Relaxed structures: P63/m Si3N4(10-10) on R-3m NaInS2(10-14)

4 cells of Si3N4(10-10) on 3 of NaInS2(10-14), with [1-210] along [20-2-1]; the film is strained by +4.0% and −1.6% in the plane and −1.3% along its normal. The learned potential PET-MAD placed the film on the substrate, for up to three pairs of terminations. DFT then relaxed up to 6 Å on each side of the interface, with the rest of the substrate held and the rest of the film rigid, and the same atoms of each slab alone.

The interface (21 In, 96 N, 21 Na, 42 S and 72 Si atoms), relaxed in r2SCAN+rVV10:
252
Lattice="0 7.9018 0 -11.4229 0 0 0 0 50.4" pbc="T T F"
S -9.515 6.941 6.612
S -5.707 6.941 6.612
S -1.899 6.941 6.612
Na -11.42 4.764 6.772
Na -7.612 4.764 6.772
Na -3.805 4.764 6.772
S -9.521 2.556 6.911
S -5.713 2.556 6.911
S -1.905 2.556 6.911
In -11.42 0.693 7.048
In -7.612 0.693 7.048
In -3.805 0.693 7.048
Na -9.519 6.601 9.521
Na -5.711 6.601 9.521
Na -1.904 6.601 9.521
S -7.615 0.837 9.583
S -3.807 0.837 9.583
S 0 0.837 9.583
In -9.519 2.686 9.561
In -5.711 2.686 9.561
In -1.904 2.686 9.561
S -7.615 4.488 9.652
S -3.808 4.488 9.652
S 0 4.488 9.652
S -9.519 2.686 12.22
S -5.711 2.686 12.22
S -1.904 2.686 12.22
Na -7.615 0.563 12.319
Na -3.808 0.563 12.319
Na 0 0.563 12.319
In -7.615 4.514 12.319
In -3.808 4.514 12.319
In 0 4.514 12.319
S -9.519 6.342 12.417
S -5.711 6.342 12.417
S -1.904 6.342 12.417
S -7.615 4.521 14.96
S -3.808 4.521 14.96
S 0 4.521 14.96
Na -9.519 2.398 15.058
Na -5.711 2.398 15.058
Na -1.904 2.398 15.058
In -9.519 6.348 15.058
In -5.711 6.348 15.058
In -1.904 6.348 15.058
S -7.615 0.275 15.157
S -3.808 0.275 15.157
S 0 0.275 15.157
S -9.519 6.355 17.7
S -5.711 6.355 17.7
S -1.904 6.355 17.7
In -7.615 0.281 17.798
In -3.808 0.281 17.798
In 0 0.281 17.798
Na -7.615 4.232 17.798
Na -3.808 4.232 17.798
Na 0 4.232 17.798
S -9.519 2.109 17.897
S -5.711 2.109 17.897
S -1.904 2.109 17.897
Na -9.576 5.987 20.399
Na -5.789 5.984 20.355
Na -1.915 6.028 20.422
S -11.413 0.339 20.514
S -7.584 0.315 20.483
S -3.785 0.345 20.504
In -9.514 2.259 20.535
In -5.705 2.282 20.503
In -1.916 2.295 20.523
S -7.621 3.969 20.622
S -3.827 4.02 20.652
S 0 3.981 20.65
Na -4.63 7.293 23.01
Na -8.397 7.394 22.987
S -5.594 1.923 23.207
S -9.353 1.98 23.23
Na -0.593 7.748 23.207
S -1.826 2.224 23.251
S -10.468 5.648 24.009
S -6.842 5.495 24.055
In -11.206 3.149 24.324
S -2.988 5.73 24.545
In -7.378 2.924 24.624
In -3.819 2.903 24.614
Si -10.078 6.137 26.09
Si -7.112 6.148 26.093
N -5.721 2.556 26.302
N -11.417 2.499 26.361
N -8.545 2.476 26.385
Si -4.2 6.221 26.421
Si -1.568 6.185 26.422
N -10.023 7.854 26.426
N -7.148 7.885 26.393
N -1.452 0.006 26.462
N -4.291 0.051 26.461
N -2.875 2.567 26.461
N -8.597 5.389 26.628
N -0.099 5.381 26.744
N -5.669 5.439 26.785
Si -8.588 0.853 26.938
Si -5.744 0.927 26.932
Si 0.001 0.885 26.942
Si -2.862 0.943 26.992
N -2.885 5.526 27.293
Si -8.592 3.799 27.463
Si -5.722 3.795 27.5
Si -0.034 3.757 27.508
Si -2.879 3.794 27.654
N -10.01 3.777 28.427
N -7.166 3.798 28.425
N -4.348 3.671 28.506
N -1.413 3.655 28.506
N -8.59 0.869 28.703
N -5.74 0.898 28.698
N -2.87 0.893 28.735
N -0.014 0.889 28.706
Si -10.011 0.886 29.69
Si -7.164 0.89 29.687
Si -4.312 0.894 29.694
Si -1.438 0.89 29.701
Si -10.01 3.922 30.145
Si -7.164 3.926 30.142
Si -4.32 3.91 30.197
Si -1.435 3.907 30.198
N -8.588 4.806 30.584
N -5.741 4.803 30.603
N -2.876 4.793 30.595
N -0.012 4.803 30.595
N -10.016 7.306 30.65
N -7.159 7.307 30.647
N -4.305 7.302 30.641
N -1.446 7.301 30.646
N -10.013 2.286 30.761
N -7.162 2.288 30.759
N -4.306 2.274 30.784
N -1.442 2.273 30.786
Si -8.587 6.454 31.169
Si -5.732 6.454 31.169
Si -2.876 6.454 31.169
Si -0.02 6.454 31.169
Si -10.015 2.1 32.494
Si -7.159 2.1 32.494
Si -4.303 2.1 32.494
Si -1.448 2.1 32.494
N -8.587 6.248 32.89
N -5.731 6.248 32.89
N -2.876 6.248 32.89
N -0.02 6.248 32.89
N -8.587 1.242 32.983
N -5.731 1.242 32.983
N -2.876 1.242 32.983
N -0.02 1.242 32.983
N -10.016 3.739 33.127
N -7.16 3.739 33.127
N -4.305 3.739 33.127
N -1.449 3.739 33.127
Si -8.588 4.629 33.556
Si -5.732 4.629 33.556
Si -2.877 4.629 33.556
Si -0.021 4.629 33.556
Si -8.586 7.659 33.923
Si -5.731 7.659 33.923
Si -2.875 7.659 33.923
Si -0.019 7.659 33.923
N -10.014 7.664 34.883
N -7.159 7.664 34.883
N -4.303 7.664 34.883
N -1.447 7.664 34.883
N -8.588 4.84 35.277
N -5.733 4.84 35.277
N -2.877 4.84 35.277
N -0.021 4.84 35.277
Si -10.016 4.845 36.237
Si -7.16 4.845 36.237
Si -4.305 4.845 36.237
Si -1.449 4.845 36.237
Si -10.015 7.876 36.603
Si -7.159 7.876 36.603
Si -4.303 7.876 36.603
Si -1.448 7.876 36.603
N -8.587 0.865 37.032
N -5.731 0.865 37.032
N -2.876 0.865 37.032
N -0.02 0.865 37.032
N -10.015 3.361 37.176
N -7.159 3.361 37.176
N -4.304 3.361 37.176
N -1.448 3.361 37.176
N -10.015 6.257 37.27
N -7.16 6.257 37.27
N -4.304 6.257 37.27
N -1.448 6.257 37.27
Si -8.587 2.503 37.666
Si -5.732 2.503 37.666
Si -2.876 2.503 37.666
Si -0.02 2.503 37.666
Si -10.015 6.051 38.991
Si -7.159 6.051 38.991
Si -4.303 6.051 38.991
Si -1.448 6.051 38.991
N -8.587 2.297 39.393
N -5.732 2.297 39.393
N -2.876 2.297 39.393
N -0.02 2.297 39.393
N -8.587 5.204 39.489
N -5.732 5.204 39.489
N -2.876 5.204 39.489
N -0.02 5.204 39.489
N -10.016 7.69 39.614
N -7.161 7.69 39.614
N -4.305 7.69 39.614
N -1.449 7.69 39.614
Si -8.588 0.671 40.04
Si -5.732 0.671 40.04
Si -2.877 0.671 40.04
Si -0.021 0.671 40.04
Si -8.587 3.716 40.417
Si -5.731 3.716 40.417
Si -2.876 3.716 40.417
Si -0.02 3.716 40.417
N -10.015 3.749 41.377
N -7.159 3.749 41.377
N -4.304 3.749 41.377
N -1.448 3.749 41.377
N -8.587 0.809 41.771
N -5.732 0.809 41.771
N -2.876 0.809 41.771
N -0.02 0.809 41.771
Si -10.015 1.019 42.737
Si -7.159 1.019 42.737
Si -4.304 1.019 42.737
Si -1.448 1.019 42.737
Si -10.015 3.756 43.133
Si -7.159 3.756 43.133
Si -4.303 3.756 43.133
Si -1.448 3.756 43.133
N -8.587 4.747 43.547
N -5.731 4.747 43.547
N -2.876 4.747 43.547
N -0.02 4.747 43.547
Si -8.588 6.388 43.585
Si -5.732 6.388 43.585
Si -2.877 6.388 43.585
Si -0.021 6.388 43.585
N -10.016 7.243 43.592
N -7.16 7.243 43.592
N -4.304 7.243 43.592
N -1.449 7.243 43.592
N -10.015 2.263 43.8
N -7.159 2.263 43.8
N -4.303 2.263 43.8
N -1.448 2.263 43.8

The strained slab of P63/m Si3N4(10-10) alone (96 N and 72 Si atoms), relaxed in r2SCAN+rVV10:
168
Lattice="0 7.9018 0 -11.4229 0 0 0 0 30.72" pbc="T T F"
N -8.584 2.324 6.635
N -5.729 2.324 6.636
N -2.873 2.324 6.636
N -0.017 2.324 6.636
N -8.584 5.236 6.812
N -5.728 5.235 6.812
N -2.873 5.236 6.812
N -0.017 5.235 6.812
Si -10.012 6.096 6.867
Si -7.156 6.096 6.867
Si -4.301 6.096 6.867
Si -1.445 6.096 6.867
N -10.011 7.739 6.9
N -7.156 7.739 6.9
N -4.3 7.739 6.9
N -1.445 7.739 6.9
Si -8.584 0.844 7.296
Si -5.728 0.844 7.296
Si -2.873 0.844 7.296
Si -0.017 0.843 7.296
Si -8.584 3.561 7.685
Si -5.729 3.561 7.685
Si -2.872 3.561 7.685
Si -0.017 3.561 7.685
N -10.012 3.803 8.658
N -7.157 3.803 8.658
N -4.3 3.803 8.658
N -1.445 3.803 8.658
N -8.584 0.84 9.06
N -5.728 0.841 9.06
N -2.873 0.84 9.06
N -0.017 0.84 9.06
Si -10.012 0.88 10.017
Si -7.156 0.88 10.017
Si -4.3 0.88 10.017
Si -1.445 0.88 10.017
Si -10.012 3.927 10.388
Si -7.156 3.927 10.388
Si -4.3 3.927 10.388
Si -1.445 3.927 10.388
N -8.584 4.812 10.827
N -5.728 4.812 10.827
N -2.873 4.812 10.827
N -0.017 4.812 10.827
N -10.011 2.301 11.046
N -7.156 2.301 11.046
N -4.3 2.301 11.046
N -1.444 2.301 11.046
N -10.012 7.298 10.956
N -7.156 7.298 10.956
N -4.3 7.298 10.956
N -1.445 7.298 10.956
Si -8.584 6.449 11.45
Si -5.728 6.449 11.45
Si -2.872 6.449 11.45
Si -0.017 6.449 11.45
Si -10.011 2.095 12.775
Si -7.155 2.095 12.775
Si -4.3 2.095 12.775
Si -1.444 2.095 12.775
N -8.584 6.243 13.171
N -5.728 6.243 13.171
N -2.872 6.243 13.171
N -0.017 6.243 13.171
N -8.583 1.237 13.264
N -5.728 1.237 13.264
N -2.872 1.237 13.264
N -0.016 1.237 13.264
N -10.012 3.734 13.407
N -7.157 3.734 13.407
N -4.301 3.734 13.407
N -1.445 3.734 13.407
Si -8.585 4.624 13.837
Si -5.729 4.624 13.837
Si -2.873 4.624 13.837
Si -0.018 4.624 13.837
Si -8.583 7.654 14.204
Si -5.727 7.654 14.204
Si -2.872 7.654 14.204
Si -0.016 7.654 14.204
N -10.011 7.659 15.164
N -7.155 7.659 15.164
N -4.299 7.659 15.164
N -1.444 7.659 15.164
N -8.585 4.835 15.557
N -5.729 4.835 15.557
N -2.873 4.835 15.557
N -0.018 4.835 15.557
Si -10.013 4.841 16.517
Si -7.157 4.841 16.517
Si -4.301 4.841 16.517
Si -1.446 4.841 16.517
Si -10.011 7.871 16.884
Si -7.155 7.871 16.884
Si -4.3 7.871 16.884
Si -1.444 7.871 16.884
N -8.583 0.86 17.312
N -5.728 0.86 17.312
N -2.872 0.86 17.312
N -0.016 0.86 17.312
N -10.012 3.356 17.456
N -7.156 3.356 17.456
N -4.3 3.356 17.456
N -1.445 3.356 17.456
N -10.012 6.252 17.55
N -7.156 6.252 17.55
N -4.3 6.252 17.55
N -1.445 6.252 17.55
Si -8.584 2.498 17.946
Si -5.728 2.498 17.946
Si -2.872 2.498 17.946
Si -0.017 2.498 17.946
Si -10.011 6.046 19.271
Si -7.155 6.046 19.271
Si -4.3 6.046 19.271
Si -1.444 6.046 19.271
N -8.584 2.292 19.674
N -5.728 2.292 19.674
N -2.873 2.292 19.674
N -0.017 2.292 19.674
N -8.584 5.199 19.769
N -5.728 5.199 19.769
N -2.872 5.199 19.769
N -0.017 5.199 19.769
N -10.013 7.685 19.894
N -7.157 7.685 19.894
N -4.301 7.685 19.894
N -1.446 7.685 19.894
Si -8.585 0.667 20.32
Si -5.729 0.667 20.32
Si -2.873 0.667 20.32
Si -0.018 0.667 20.32
Si -8.584 3.711 20.697
Si -5.728 3.711 20.697
Si -2.872 3.711 20.697
Si -0.017 3.711 20.697
N -10.012 3.745 21.657
N -7.156 3.745 21.657
N -4.3 3.745 21.657
N -1.445 3.745 21.657
N -8.584 0.804 22.052
N -5.728 0.804 22.052
N -2.872 0.804 22.052
N -0.017 0.804 22.052
Si -10.012 1.014 23.017
Si -7.156 1.014 23.017
Si -4.3 1.014 23.017
Si -1.444 1.014 23.017
Si -10.011 3.751 23.414
Si -7.155 3.751 23.414
Si -4.3 3.751 23.414
Si -1.444 3.751 23.414
N -8.584 4.742 23.828
N -5.728 4.742 23.828
N -2.872 4.742 23.828
N -0.017 4.742 23.828
Si -8.584 6.383 23.866
Si -5.729 6.383 23.866
Si -2.873 6.383 23.866
Si -0.017 6.383 23.866
N -10.012 7.239 23.873
N -7.157 7.239 23.873
N -4.301 7.239 23.873
N -1.445 7.239 23.873
N -10.011 2.258 24.081
N -7.155 2.258 24.081
N -4.3 2.258 24.081
N -1.444 2.258 24.081
